Relaxed structures: amorphous Ti65Ba35 oxide

A learned potential made each cell by melting and quenching, and DFT then relaxed it at 0 K.

A cell of the glass, with its volume free (Ba13O61Ti24), relaxed in r2SCAN+rVV10:
98
Lattice="11.2287 0 0 0 11.2287 0 0 0 11.2287" pbc="T T T"
O 10.866 2.694 0.14
Ti 7.066 0.261 0.439
O 1.387 5.005 0.644
O 2.689 9.148 0.704
Ba 3.792 4.089 0.84
Ba 5.356 8.577 1.105
O 2.519 1.274 1.283
Ti 7.225 3.295 1.345
Ti 0.769 1.198 1.412
O 10.08 6.606 1.586
O 9.477 1.212 1.848
O 6.653 1.533 1.843
O 8.741 4.104 1.756
O 7.453 10.361 1.805
O 7.307 6.467 2.023
Ba 9.865 9.251 2.031
Ti 2.234 9.698 2.353
O 0.716 10.888 2.382
O 4.57 6.473 2.463
O 0.602 2.68 2.579
O 5.903 3.919 2.564
Ti 9.033 5.938 2.832
Ti 8.033 0.665 3.114
Ba 1.173 5.75 3.122
O 3.856 9.989 3.074
Ba 4.454 1.329 3.164
Ti 5.982 5.635 3.169
O 1.484 8.327 3.25
Ti 9.976 2.904 3.262
O 3.006 3.648 3.644
O 10.153 4.652 3.729
O 8.296 2.343 3.887
O 9.533 7.371 4.042
O 8.91 10.673 4.121
O 6.534 0.28 4.408
Ti 1.504 2.578 4.38
O 6.934 8.572 4.371
O 7.595 5.739 4.452
O 2.284 1.099 4.793
O 10.838 2.284 4.773
Ba 4.268 8.042 4.82
O 5.132 5.372 4.901
Ti 7.98 7.415 5.18
Ti 3.806 4.185 5.323
O 2.539 6.167 5.351
Ti 7.474 10.314 5.371
O 4.801 2.75 5.595
Ba 0.267 8.472 5.592
O 1.792 3.698 5.865
Ba 7.303 3.598 6.005
O 9.004 8.89 6.077
O 2.592 9.44 6.433
O 0.039 5.885 6.474
O 5.949 9.719 6.512
Ba 4.253 0.455 6.599
O 8.165 0.217 6.735
Ti 1.814 5.555 6.843
O 7.254 7.439 7.023
Ba 11.19 1.929 7.2
O 3.623 4.672 7.42
O 4.399 7.419 7.507
O 9.409 4.054 7.599
Ti 8.695 8.483 7.828
O 2.51 1.761 7.982
O 1.821 7.102 7.997
Ti 2.804 8.688 7.978
Ti 10.459 5.32 8.088
Ti 5.784 8.676 8.067
O 9.902 10.034 8.285
O 9.581 7.022 8.369
Ti 8.164 0.194 8.537
O 1.066 4.306 8.458
O 6.298 4.5 8.482
O 6.815 1.458 8.651
Ti 2.865 3.323 8.67
Ti 4.935 5.936 8.682
O 4.306 9.655 8.695
O 7.402 9.542 8.758
O 9.541 1.451 9.045
O 1.468 9.599 9.113
O 5.993 7.261 9.488
O 4.549 2.719 9.584
Ti 6.3 3.049 9.575
Ti 10.996 10.037 9.774
O 3.771 5.651 9.936
O 10.555 5.254 10.009
Ba 3.141 0.237 10.268
O 2.134 2.979 10.332
Ti 0.609 4.042 10.608
O 8.606 10.993 10.619
Ba 8.298 6.207 10.746
Ba 1.423 7.248 10.683
O 10.531 8.689 10.74
O 0.088 0.269 10.949
Ti 9.576 1.441 10.871
O 7.8 2.186 10.977
O 5.527 10.939 11.117
O 6.382 4.168 11.165

A cell of the glass, with its volume free (Ba13O61Ti24), relaxed in r2SCAN+rVV10:
98
Lattice="11.2457 0 0 0 11.2457 0 0 0 11.2457" pbc="T T T"
Ba 6.463 1.708 0.198
Ti 3.364 4.354 0.178
O 7.97 6.567 0.22
O 1.297 9.711 0.218
O 6.573 9.892 0.16
Ti 2.154 7.695 0.292
O 9.607 8.879 0.318
Ti 10.259 0.701 0.411
O 9.799 2.381 0.529
Ti 4.827 9.517 0.552
O 8.541 0.145 0.742
O 2.455 5.993 0.761
O 4.997 4.972 0.988
Ti 6.398 6.278 1.185
O 2.681 0.387 1.279
O 2.436 3.343 1.449
O 3.301 8.698 1.411
Ti 10.448 7.667 1.542
Ti 1.402 1.898 1.743
O 10.402 5.933 1.828
O 0.078 0.092 2.023
Ti 1.516 10.111 2.042
O 5.07 10.635 2.101
O 7.128 4.877 2.265
O 4.893 2.251 2.353
O 0.828 8.372 2.387
O 6.35 7.483 2.473
Ba 7.81 9.732 2.522
Ti 3.987 0.722 2.786
O 0.18 2.802 2.845
Ti 5.482 4.038 2.948
Ba 8.818 2.773 3.074
Ba 1.491 5.304 3.12
O 9.78 8.195 3.271
O 2.206 1.501 3.459
O 2.737 10.219 3.462
O 7.445 0.783 3.551
O 4.112 4.929 3.646
Ba 4.317 8.124 4.027
Ba 8.149 6.334 4.276
O 6.414 3.492 4.38
Ti 0.088 8.421 4.529
Ti 0.637 2.214 4.634
O 4.423 0.669 4.653
Ti 6.333 0.305 4.848
O 1.454 7.358 4.834
O 6.57 9.768 4.947
O 0.669 10.058 5.185
Ti 2.399 10.965 5.164
O 10.294 1.835 5.291
O 0.995 3.884 5.251
O 5.864 6.681 5.384
Ba 3.965 3.298 5.683
O 1.762 1.276 5.939
O 10.211 7.901 5.929
O 9.819 5.101 6.252
O 3.276 10.016 6.331
O 6.933 0.803 6.458
Ba 8.328 9.68 6.94
Ba 8.146 3.044 7.091
Ti 0.408 4.279 7.056
Ti 6.143 6.507 7.079
O 7.921 7.056 7.131
O 5.961 4.657 7.218
Ti 9.925 6.574 7.31
Ba 1.911 8.111 7.476
O 2.148 3.74 7.565
Ba 0.084 0.737 7.802
O 0.425 5.968 7.775
O 4.801 7.646 7.876
O 4.62 2.672 8.081
O 10.702 3.206 8.098
Ba 4.91 11.24 8.076
O 10.541 8.386 8.568
O 2.535 1.12 9.004
Ti 2.929 2.911 9.008
Ti 5.558 4.082 9.021
O 9.282 5.93 9.023
O 1.254 10.134 9.176
O 7.396 0.157 9.283
O 6.352 6.073 9.273
O 7.865 8.708 9.324
O 7.043 3.362 9.545
O 3.998 5.281 9.567
Ti 4.578 6.995 9.603
Ti 7.936 6.916 9.695
O 2.896 7.797 9.897
O 10.054 10.868 9.997
Ti 11.005 9.116 10.106
O 1.948 3.853 10.234
Ti 8.104 10.255 10.399
O 4.362 3.024 10.476
O 4.002 10.529 10.515
Ti 2.16 11.188 10.464
Ba 10.786 4.631 10.667
O 0.891 1.248 11.097
O 0.329 7.447 11.054
O 5.286 7.647 11.188

A cell of the glass, with its volume free (Ba13O63Ti25), relaxed in r2SCAN+rVV10:
101
Lattice="11.4378 0 0 0 11.4378 0 0 0 11.4378" pbc="T T T"
Ti 6.034 10.278 0.104
O 11.327 5.016 0.249
O 1.331 9.049 0.226
O 8.053 6.588 0.309
O 2.401 6.684 0.295
O 8.766 3.369 0.858
Ba 5.401 6.752 1
O 8.246 9.329 1.034
O 9.043 0.569 1.164
O 5.058 4.241 1.333
Ba 2.462 11.414 1.319
Ti 2.082 7.813 1.795
O 3.874 1.898 1.899
Ba 2.2 4.159 1.853
O 3.82 8.884 1.859
Ti 8.539 2.103 2.024
O 0.435 7.144 1.966
O 5.978 10.267 2.015
O 0.645 1.908 2.096
Ba 9.592 5.495 2.261
Ba 10.652 9.918 2.327
Ti 5.21 2.79 2.538
O 6.857 2.021 2.769
O 3.151 6.473 2.813
Ti 7.458 9.106 2.761
O 6.883 7.413 2.94
O 1.596 9.283 3.115
Ti 4.573 9.696 3.348
O 9.61 2.649 3.412
Ti 0 2.143 3.737
O 0.405 4.126 3.772
O 8.876 8.865 3.868
O 3.612 11.093 3.912
O 10.999 0.313 4.137
O 4.854 3.372 4.188
O 6.216 9.418 4.298
O 1.866 1.903 4.645
O 10.532 6.352 4.6
Ti 3.456 6.47 4.565
O 3.77 8.466 4.739
O 5.247 6.204 4.897
Ti 6.478 7.542 4.93
Ti 1.465 8.862 4.861
O 2.717 4.859 5.103
Ti 0.611 5.356 5.079
O 11.173 9.041 5.149
O 1.651 7.055 5.164
Ti 2.781 0.603 5.413
Ti 9.678 7.792 5.432
O 7.977 6.791 5.528
Ba 7.239 2.722 5.651
Ti 10.148 0.422 5.801
O 8.415 0.484 5.776
Ti 3.868 3.422 5.846
O 10.774 2.16 5.929
O 4.207 1.464 6.024
O 2.202 9.975 6.238
O 0.36 4.551 6.638
O 5.907 8.288 6.595
Ti 4.116 8.844 6.721
O 8.993 9.133 6.743
O 5.069 4.089 6.892
O 1.732 0.836 7.082
Ti 0.81 2.641 7.099
O 10.355 7.1 7.095
O 2.578 3.203 7.218
O 10.8 11.208 7.413
O 3.553 7.476 7.658
Ba 7.073 10.465 7.697
Ti 1.028 10.625 7.764
O 6.621 1.485 7.93
O 4.377 10.158 7.889
Ba 6.364 6.08 8.083
Ti 9.797 8.461 8.178
O 7.887 3.849 8.379
O 0.158 9.033 8.587
O 0.294 2.906 8.725
Ba 10.145 5.072 8.679
Ba 2.583 5.22 8.694
Ba 3.961 1.204 8.835
O 8.545 7.41 9.115
Ti 7.42 2.351 9.223
O 1.603 10.807 9.475
O 0.684 6.571 9.574
O 9.304 9.849 9.724
O 9.053 1.456 9.799
Ba 3.391 8.688 9.989
O 4.892 5.429 10.136
O 5.929 2.62 10.301
Ti 0.041 9.62 10.431
O 3.105 3.291 10.649
O 7.116 11.373 10.561
O 6.315 8.65 10.715
Ti 8.957 11.385 10.803
Ti 4.763 3.84 10.957
Ti 8.419 8.055 10.956
O 4.434 10.814 11.026
Ba 11.112 2.433 11.145
O 10.433 8.047 11.162
O 10.962 11.133 11.238
Ti 0.461 6.671 11.313

A cell of the glass, with its volume free (Ba13O61Ti24), relaxed in r2SCAN+rVV10:
98
Lattice="11.2076 0 0 0 11.2076 0 0 0 11.2076" pbc="T T T"
Ti 9.768 7.311 0.045
O 2.002 2.303 0.097
O 8.159 8.487 0.199
O 10.747 5.696 0.431
O 10.795 8.833 0.485
Ti 2.382 9.21 0.526
O 3.326 11.093 0.642
Ti 8.197 4.567 0.705
O 6.694 3.57 0.908
O 4.22 8.854 0.994
Ti 5.15 10.492 0.994
Ti 10.431 10.717 0.961
Ti 1.781 0.981 1.213
O 1.749 7.64 1.38
O 11.034 1.118 1.623
O 4.31 5.434 1.592
O 7.194 5.911 1.907
O 9.313 3.997 2.007
O 6.527 9.572 2.014
O 5.326 0.773 2.075
O 9.703 7.303 2.08
Ti 8.16 8.703 2.196
Ti 10.747 5.322 2.34
O 0.881 4.227 2.422
Ti 5.579 4.528 2.431
O 1.323 9.923 2.35
Ti 0.32 8.166 2.455
O 9.296 10.093 2.488
O 2.393 1.553 2.888
Ba 7.593 1.7 2.86
O 4.603 3.129 3.038
Ti 4.212 1.254 3.416
O 0.606 6.621 3.443
Ti 7.924 5.828 3.703
O 7.112 4.119 3.807
O 7.741 7.87 3.759
O 3.63 10.635 3.847
Ba 11.145 2.236 3.934
O 9.674 5.415 4.022
O 5.325 5.735 4.138
Ba 5.124 8.455 4.118
Ba 2.738 5.019 4.166
Ti 1.959 9.924 4.178
O 0.05 8.938 4.276
O 5.526 1.266 4.758
O 2.522 8.299 4.755
O 8.909 1.099 5.031
O 1.196 0.062 5.276
Ba 8.969 9.786 5.412
Ti 0.449 7.52 5.543
Ti 6.047 4.719 5.596
O 7.771 5.804 5.599
O 9.854 3.534 5.876
O 4.555 3.647 5.908
Ti 9.733 5.384 5.989
O 0.41 5.564 6.008
O 1.345 2.901 6.115
O 9.872 7.385 6.097
Ti 8.668 2.262 6.403
O 6.999 3.111 6.364
O 6.412 9.07 6.377
Ti 5.352 1.952 6.475
Ti 1.85 1.168 6.581
O 3.629 1.226 6.696
O 2.784 5.401 6.955
O 1.067 8.258 6.994
O 5.561 5.683 7.114
Ti 1.428 4.295 7.388
O 6.37 0.68 7.489
O 9.118 5.132 7.839
Ba 7.629 7.192 7.839
Ti 5.982 10.089 7.788
Ba 3.427 7.782 7.852
O 4.266 10.13 7.94
O 9.185 1.68 7.977
Ti 4.238 4.486 8.033
O 1.25 0.638 8.155
O 5.168 2.939 8.39
O 2.585 3.434 8.494
O 8.443 9.894 8.636
O 0.298 4.551 8.949
Ba 0.062 9.536 8.915
Ba 3.564 1.031 9.422
O 6.252 8.867 9.355
Ti 9.861 5.198 9.452
O 4.181 5.57 9.463
O 10.228 7.131 9.485
Ba 7.202 2.124 9.604
Ba 10.978 1.959 9.849
O 2.337 8.679 10.074
Ti 7.664 9.857 10.209
O 9.104 3.713 10.408
O 8.279 6.034 10.644
O 6.19 11.05 10.753
O 9.134 11.154 10.996
O 0.907 10.874 11.143
Ba 2.195 4.979 11.202
Ba 5.637 6.95 11.154

A cell of the glass, with its volume free (Ba13O61Ti24), relaxed in r2SCAN+rVV10:
98
Lattice="11.4192 0 0 0 11.4192 0 0 0 11.4192" pbc="T T T"
Ti 3.533 8.231 0.274
O 11.384 5.584 0.407
O 3.116 9.895 0.432
O 0.291 0.21 0.652
O 2.665 4.737 0.75
Ti 9.555 5.079 0.7
O 5.271 7.665 0.769
O 7.681 9.407 0.817
O 10.206 3.209 1.017
O 8.81 6.776 1.03
Ti 1.621 6.163 1.07
O 7.892 4.219 1.231
O 10.599 9.082 1.156
Ti 8.519 2.46 1.258
O 9.338 0.578 1.463
O 6.612 1.705 1.491
Ti 5.074 2.741 1.491
Ti 6.379 8.725 1.82
O 3.649 1.824 1.911
Ba 1.148 2.812 1.998
O 2.843 7.478 2.028
Ti 10.596 10.75 2.047
Ti 9.258 8.22 2.204
O 5.164 4.214 2.675
O 5.477 9.977 2.738
Ba 2.987 10.942 2.739
O 1.146 5.86 2.949
O 7.363 7.871 3.095
O 9.314 9.868 3.201
O 8.509 2.499 3.282
O 10.122 7.209 3.405
O 0.325 11.214 3.438
Ba 7.44 0.172 3.648
O 10.273 4.436 3.578
Ba 7.56 5.175 3.822
Ti 2.345 7.138 3.781
Ti 4.212 4.346 4.252
O 0.253 2.284 4.395
Ti 11.117 5.844 4.359
O 2.777 8.858 4.356
Ti 9.789 2.792 4.507
O 2.855 3.13 4.531
O 3.645 6.138 4.548
O 0.885 7.443 5.083
Ba 5.296 8.389 5.05
Ti 0.008 0.439 5.26
O 9.675 0.954 5.281
O 5.446 4.118 5.416
O 2.104 11.096 5.535
O 0.842 4.777 5.587
Ba 9.091 8.546 5.639
Ti 1.344 9.209 5.65
O 9.915 6.071 5.723
Ti 1.455 3.126 5.752
O 7.09 6.77 5.805
O 9.025 3.606 5.925
O 11.151 10.115 5.936
O 7.015 10.382 5.976
O 4.528 0.664 6.771
O 0.5 1.61 6.795
Ti 3.132 10.939 7.062
Ti 9.233 5.185 7.176
O 2.028 9.049 7.247
O 4.54 9.694 7.299
O 2.347 3.216 7.374
O 4.98 7.095 7.366
Ti 6.103 11.009 7.375
Ti 6.811 6.382 7.538
Ba 5.125 3.011 7.736
Ba 2.361 6.256 7.697
O 7.362 4.66 7.786
O 8.676 6.861 7.829
Ba 9.292 1.855 7.96
O 6.837 1.034 8.198
O 10.521 4.475 8.182
O 2.179 0.179 8.472
Ti 1.522 1.93 8.598
Ti 5.201 8.42 8.676
O 6.469 9.856 8.862
O 11.345 7.053 9.203
O 4.139 5.008 9.314
O 6.582 7.29 9.272
O 0.005 1.802 9.66
O 1.449 4.674 9.699
Ti 11.184 5.417 9.75
O 2.852 2.345 9.801
O 3.839 8.312 9.791
O 9.851 10.926 10.021
Ba 8.918 8.243 10.085
Ba 1.05 9.696 10.081
Ti 3.141 4.057 10.4
O 9.3 5.194 10.383
Ba 6.812 0.106 10.808
O 8.637 1.89 10.834
Ti 10.324 0.901 10.98
Ba 6.294 5.5 11.038
O 4.874 3.351 11.231
O 1.927 7.37 11.161

A cell of the glass, with its volume free (Ba13O61Ti24), relaxed in r2SCAN+rVV10:
98
Lattice="11.2094 0 0 0 11.2094 0 0 0 11.2094" pbc="T T T"
O 10.707 0.443 0.068
O 5.824 5.732 0.102
Ti 5.703 3.881 0.355
Ti 5.429 7.703 0.615
O 10.102 6.776 1.02
O 0.245 3.128 1.146
Ti 10.547 4.679 1.152
O 1.591 7.552 1.289
O 5.137 9.504 1.413
O 7.283 7.449 1.453
Ba 3.01 5.335 1.634
Ti 6.489 10.676 1.641
Ba 8.89 1.715 1.686
O 8.915 4.294 1.724
Ti 8.733 8.415 1.747
O 10.693 9.399 1.697
Ba 2.633 9.98 1.797
O 3.326 1.661 1.873
O 5.546 3.637 2.137
Ti 0.135 7.222 2.297
O 4.851 7.06 2.386
O 8.017 10.03 2.364
O 6.147 1 2.499
O 0.488 5.435 2.55
Ti 4.603 2.064 2.977
O 9.309 7.552 3.282
O 1.024 0.052 3.442
Ba 7.327 5.485 3.388
Ti 10.995 10.045 3.454
Ba 1.16 2.694 3.596
O 0.484 8.396 3.891
O 9.869 1.852 4.002
O 3.81 3.474 4.016
Ti 4.718 7.905 3.998
O 3.199 8.821 4.183
O 4.154 0.782 4.382
O 5.629 9.376 4.469
O 9.669 9.974 4.686
O 4.444 6.4 5.063
Ti 9.668 8.081 5.077
O 2.011 4.885 5.236
Ti 3.996 10.402 5.197
O 10.454 6.42 5.329
Ti 3.95 4.656 5.421
Ti 9.59 2.29 5.68
O 7.996 7.954 5.709
O 7.757 2.285 5.81
O 10.843 3.749 5.751
O 7.991 5.313 5.934
Ba 7.493 10.641 6.008
O 5.563 3.974 6.075
Ba 1.739 7.497 6.071
O 2.315 10.457 6.169
O 1.707 2.113 6.272
Ti 9.805 5.25 6.578
O 10.373 0.914 6.675
O 4.959 10.658 6.668
Ti 1.048 0.469 6.82
Ti 1.394 3.972 6.75
O 10.694 8.674 6.774
Ti 7.216 3.765 7.067
Ba 4.254 1.866 7.15
O 3.223 4.267 7.211
Ti 7.29 6.938 7.236
O 5.7 7.604 7.436
O 9.095 3.643 7.535
O 0.483 5.517 7.498
O 9.321 6.492 7.916
O 6.875 5.33 8.222
O 6.526 2.504 8.307
Ti 10.047 8.273 8.355
O 8.06 8.431 8.432
O 1.335 0.568 8.512
O 2.525 7.756 8.708
O 7.345 11.157 8.734
O 1.025 3.457 8.771
Ba 4.328 9.562 8.856
Ba 4.385 5.74 8.966
Ba 9.963 1.768 9.114
O 9.936 10.013 9.2
Ti 0.476 5.106 9.35
O 11.187 7.412 9.591
O 4.703 0.881 9.693
Ti 6.41 1.302 9.742
Ti 7.786 9.687 9.826
Ti 1.77 7.68 10.31
O 10.297 4.609 10.407
O 1.815 5.677 10.434
Ba 8.256 6.14 10.401
O 6.355 8.61 10.377
Ba 2.171 1.917 10.678
O 1.364 9.536 10.689
O 4.12 3.668 10.83
O 6.991 2.7 10.93
O 3.801 7.658 11.024
Ti 10.765 9.95 10.955
O 8.966 8.984 11.133
O 7.143 11.182 11.191
